Relaxed structures: Fm-3m NiSi2(110) on Cmcm Pd3S(001)

2 cells of NiSi2(110) on 2 of Pd3S(001), with [001] along [010]; the film is strained by −0.3% and −3.1% in the plane and +1.5% along its normal. The learned potential PET-MAD placed the film on the substrate, for up to three pairs of terminations. DFT then relaxed up to 6 Å on each side of the interface, with the rest of the substrate held and the rest of the film rigid, and the same atoms of each slab alone.

The interface (14 Ni, 24 Pd, 8 S and 28 Si atoms), relaxed in r2SCAN+rVV10:
74
Lattice="-3.1518 4.3332 0 -5.9574 -4.3332 0 0 0 38.4" pbc="T T F"
S -6.879 -3.064 7.037
S -5.477 1.27 7.037
Pd -4.539 -2.44 7.292
Pd -6.786 -0.762 7.294
Pd -2.232 -0.762 7.294
Pd -3.136 1.893 7.292
Pd -9.085 -0.026 8.707
Pd -4.53 -0.026 8.707
Pd -5.893 -1.982 10.28
S -8.117 -1.354 10.301
S -3.563 -1.354 10.301
Pd -6.807 0.668 10.28
Pd -2.252 0.668 10.28
Pd -4.49 2.351 10.28
Pd -4.555 0 11.851
Pd 0 0 11.851
Pd -4.624 -2.371 13.411
Pd -6.846 -0.659 13.429
Pd -2.28 -0.666 13.412
S -5.538 1.348 13.41
Pd -3.225 1.975 13.429
S -0.97 1.33 13.454
Pd -4.554 -0.007 14.954
Pd -3.138 4.31 15.041
S -3.362 -1.651 16.221
Pd -5.712 -1.915 16.417
Pd -2.384 0.501 16.417
S -2.066 2.827 16.386
Pd -7.114 0.229 17.842
Pd -3.995 2.495 17.842
Pd -4.07 -0.679 18.373
Pd -0.865 1.179 18.534
Si -4.696 -2.882 19.742
Si -6.148 -0.958 19.716
Si -1.782 -0.762 19.741
Si -3.164 1.212 19.717
Ni -5.503 1.291 19.818
Ni -2.538 3.476 19.878
Si -3.123 -1.982 21.69
Si -0.155 0.198 21.72
Si -4.754 0.26 21.708
Si -1.768 2.417 21.7
Ni -5.42 -1.935 21.792
Ni -2.46 0.217 21.792
Si -4.657 -3.009 23.659
Si -6.2 -0.876 23.655
Si -1.675 -0.84 23.659
Ni -5.519 1.312 23.672
Si -3.229 1.286 23.655
Ni -2.534 3.47 23.675
Si -3.135 -1.966 25.579
Ni -5.431 -1.942 25.578
Ni -2.453 0.225 25.578
Si -0.156 0.201 25.579
Si -4.748 0.251 25.578
Si -1.77 2.417 25.578
Si -4.651 -3.012 27.478
Si -6.209 -0.87 27.478
Si -1.672 -0.846 27.478
Ni -5.517 1.309 27.479
Si -3.23 1.297 27.478
Ni -2.539 3.475 27.479
Ni -5.429 -1.94 29.297
Ni -2.451 0.227 29.297
Si -4.741 0.247 29.45
Si -1.763 2.413 29.45
Si -3.138 -1.958 29.451
Si -0.159 0.209 29.451
Ni -5.513 1.312 31.265
Ni -2.534 3.478 31.265
Si -4.703 -2.932 31.371
Si -6.151 -0.941 31.369
Si -1.724 -0.766 31.371
Si -3.172 1.226 31.369

The strained slab of Fm-3m NiSi2(110) alone (14 Ni and 28 Si atoms), relaxed in r2SCAN+rVV10:
42
Lattice="-3.1518 4.3332 0 -5.9574 -4.3332 0 0 0 25.6" pbc="T T F"
Si -4.68 -2.977 7.017
Si -6.134 -0.98 7.017
Si -1.702 -0.81 7.017
Si -3.155 1.187 7.017
Ni -5.493 1.271 7.09
Ni -2.515 3.438 7.09
Si -3.116 -1.998 8.915
Si -4.721 0.208 8.915
Si -0.137 0.168 8.915
Si -1.742 2.375 8.915
Ni -5.407 -1.979 9.062
Ni -2.429 0.188 9.062
Si -4.631 -3.048 10.897
Si -6.185 -0.911 10.897
Si -1.652 -0.881 10.896
Ni -5.495 1.271 10.875
Si -3.207 1.256 10.897
Ni -2.516 3.437 10.875
Ni -5.409 -1.98 12.802
Si -3.112 -2.005 12.803
Si -4.726 0.212 12.802
Ni -2.43 0.186 12.802
Si -0.134 0.162 12.803
Si -1.748 2.379 12.802
Si -4.629 -3.051 14.702
Si -6.187 -0.908 14.702
Si -1.65 -0.884 14.702
Ni -5.495 1.27 14.703
Si -3.208 1.258 14.702
Ni -2.516 3.437 14.703
Ni -5.407 -1.979 16.521
Ni -2.428 0.188 16.521
Si -3.115 -1.996 16.675
Si -4.719 0.208 16.674
Si -0.137 0.17 16.675
Si -1.74 2.375 16.674
Ni -5.49 1.273 18.489
Ni -2.512 3.44 18.489
Si -4.681 -2.971 18.595
Si -6.128 -0.98 18.593
Si -1.702 -0.804 18.595
Si -3.15 1.187 18.593

The interface (14 Ni, 24 Pd, 8 S and 28 Si atoms), relaxed in r2SCAN+rVV10:
74
Lattice="-3.1518 4.3332 0 -5.9574 -4.3332 0 0 0 38.4" pbc="T T F"
Pd -9.017 -0.121 6.942
Pd -4.462 -0.121 6.942
S -6.92 -3.004 8.258
S -5.518 1.329 8.258
Pd -4.571 -2.413 8.405
Pd -6.805 -0.725 8.406
Pd -2.25 -0.725 8.406
Pd -3.168 1.92 8.405
Pd -9.099 -0.01 9.912
Pd -4.544 -0.01 9.912
Pd -5.89 -1.984 11.48
S -8.114 -1.361 11.488
S -3.559 -1.361 11.488
Pd -6.807 0.662 11.48
Pd -2.253 0.662 11.48
Pd -4.487 2.35 11.48
Pd -4.555 0 13.042
Pd 0 0 13.042
S -1.016 1.392 14.527
Pd -6.831 -0.616 14.575
Pd -3.273 1.973 14.578
Pd -4.634 -2.306 14.665
Pd -2.342 -0.636 14.673
S -5.545 1.357 14.671
Pd -3.151 4.33 16.041
Pd -4.609 0.054 16.318
S -2.144 2.916 17.399
Pd -5.857 -2.118 17.684
Pd -2.161 0.562 17.678
S -3.562 -1.394 17.852
Pd -6.853 0.54 18.11
Pd -4.388 2.331 18.117
Si -0.786 1.044 19.741
Si -2.509 3.41 19.849
Si -3.904 -0.934 20.009
Si -5.373 1.087 19.951
Ni -6.175 -1.057 20.104
Ni -3.084 1.188 20.103
Ni -3.054 -2.103 21.819
Si -5.371 -2.119 21.861
Si -6.915 0.033 21.889
Si -2.325 0.095 21.861
Si -3.897 2.227 21.888
Ni -0.076 0.064 21.972
Si -3.814 -1.059 23.752
Ni -6.099 -1.02 23.817
Ni -3.149 1.126 23.817
Si -0.858 1.137 23.804
Si -5.437 1.171 23.754
Si -2.436 3.307 23.79
Si -5.342 -2.091 25.705
Ni -3.046 -2.117 25.706
Si -6.881 0.026 25.706
Si -2.364 0.076 25.705
Ni -0.068 0.05 25.706
Si -3.902 2.192 25.706
Ni -6.111 -1.033 27.607
Si -3.824 -1.045 27.605
Si -5.418 1.146 27.606
Ni -3.133 1.134 27.607
Si -0.846 1.122 27.605
Si -2.439 3.312 27.606
Ni -3.045 -2.115 29.425
Ni -0.066 0.052 29.425
Si -5.335 -2.095 29.577
Si -6.883 0.034 29.579
Si -2.357 0.072 29.577
Si -3.905 2.201 29.579
Ni -6.107 -1.03 31.392
Ni -3.128 1.137 31.392
Si -3.766 -1.116 31.497
Si -0.787 1.051 31.497
Si -5.47 1.226 31.498
Si -2.491 3.393 31.498
